Relaxed surfaces of CuGeGaSiAsP3 (P1)

Miller indices refer to the conventional cell with roughly a = 5.4 Å, b = 5.4 Å, c = 10.7 Å, alpha = 90.0°, beta = 90.0°, gamma = 90.0°. A slab's termination, or an adsorbate's site, needn't be the most stable one. Unless it was free, the lattice is the bulk crystal's, which may come from another functional.

A (001) slab (3 As, 3 Cu, 3 Ga, 3 Ge, 9 P and 3 Si atoms), relaxed in r2SCAN with the first 8 atoms held:
24
Lattice="5.3909 0 0 -0.0061 5.4007 0 0 0 28.8872" pbc="T T F"
As 1.345 1.464 12.426
P 4.033 3.993 12.445
Si 5.34 2.756 13.824
Ga 2.706 5.391 13.823
P 4.096 1.4 15.16
P 1.249 4.064 15.161
Cu 0.055 0.103 16.407
Ge 2.647 2.706 16.461
As 4.489 4.607 7
P 0.9 0.827 7.124
Si 2.637 0.013 8.426
Ga 5.382 2.677 8.371
P 3.853 1.417 9.783
P 1.476 3.973 9.788
Ge 5.344 5.385 11.01
Cu 2.754 2.776 11.131
P 1.335 1.307 17.779
As 4.029 4.181 17.812
Si 2.616 0.099 19.19
Ga 0.033 2.678 19.187
P 4.044 1.263 20.532
P 1.321 4.197 20.555
Cu 3.05 3.065 21.301
Ge 4.757 4.772 21.756

A (01-2) slab (6 As, 6 Cu, 6 Ga, 6 Ge, 18 P and 6 Si atoms), relaxed in r2SCAN with the first 16 atoms held:
48
Lattice="5.3909 0 0 -0.0016 15.1824 0 0 0 23.7737" pbc="T T F"
Ge 2.657 1.895 10.914
Ga 2.716 5.659 10.939
Cu 2.757 9.593 10.944
P 1.344 15.146 10.88
P 1.26 3.775 10.951
As 1.35 7.69 10.988
P 1.408 11.393 10.975
Si 2.651 13.296 10.986
Cu 0.059 3.916 12.849
P 4.037 9.469 12.786
Ge 5.349 11.4 12.819
Ga 0.017 15.164 12.844
As 4.043 2.012 12.893
P 4.101 5.715 12.88
Si 5.344 7.619 12.891
P 3.952 13.28 12.856
P 1.212 -0.001 6.722
As 1.043 3.827 6.91
P 1.319 7.698 7.084
P 1.28 11.328 7.057
Ga 2.311 1.889 7.541
Cu 2.301 5.732 7.57
Ge 2.219 13.399 7.568
Si 2.337 9.495 7.806
Cu 0.251 0.085 8.874
Si 0.019 3.812 8.985
P 4.015 5.608 8.956
Ge 5.388 7.489 8.975
P 4.156 1.873 9.051
P 4.07 9.441 9.121
Ga 5.372 11.379 9.06
As 4.059 13.442 9.102
P 1.399 3.809 14.652
Si 2.605 1.924 14.785
Ge 2.727 5.775 14.821
P 1.22 7.605 14.782
Ga 2.704 9.454 14.805
As 1.356 11.571 14.815
P 1.429 15.128 14.76
Cu 2.972 13.418 14.959
Ge 4.939 15.077 16.123
Ga 5.037 3.884 16.158
Si 4.838 11.46 16.197
Cu 4.953 7.778 16.252
P 3.843 1.862 16.668
P 3.843 9.653 16.846
As 3.831 5.792 16.959
P 3.989 13.283 17.1

A (10-2) slab (6 As, 6 Cu, 6 Ga, 6 Ge, 18 P and 6 Si atoms), relaxed in r2SCAN with the first 16 atoms held:
48
Lattice="5.4007 0 0 0.0542 15.2058 0 0 0 23.7377" pbc="T T F"
P 3.988 1.843 10.9
Ga 5.388 3.756 10.945
P 4.063 5.732 10.868
Cu 0.102 7.462 10.907
As 4.187 9.429 10.891
Si 0.08 11.405 10.901
Ge 5.434 15.174 10.875
P 4.126 13.229 10.971
Si 2.75 1.889 12.799
Ge 2.703 5.658 12.774
P 1.312 7.533 12.799
Ga 2.711 9.445 12.844
P 1.386 11.422 12.766
Cu 2.827 13.151 12.806
As 1.511 15.119 12.789
P 1.395 3.713 12.87
P 4.026 1.829 6.71
As 3.91 13.396 6.812
P 3.934 9.506 6.919
P 3.889 5.647 7.084
Cu 5.006 11.403 7.527
Si 4.935 0.032 7.603
Ge 5.007 3.679 7.55
Ga 5.086 7.647 7.636
Cu 2.973 1.761 8.823
Ge 2.774 9.536 8.899
P 1.344 0.078 8.961
As 1.499 3.669 9.009
Si 2.729 5.719 9.013
P 1.289 11.376 8.979
Ga 2.751 13.234 8.953
P 1.464 7.562 9.113
P 4.076 1.995 14.635
P 4.144 13.204 14.623
As 4.223 5.567 14.724
Ge 0.076 11.255 14.727
Ga 5.382 15.186 14.715
Si 0.107 7.593 14.775
P 4.09 9.38 14.785
Cu 0.321 3.626 14.897
Si 2.435 13.273 15.962
Ge 2.258 1.997 16.077
Ga 2.262 5.642 16.219
Cu 2.384 9.377 16.176
P 1.383 15.136 16.648
P 1.131 7.584 16.719
As 1.344 11.429 16.787
P 1.267 3.716 17.065
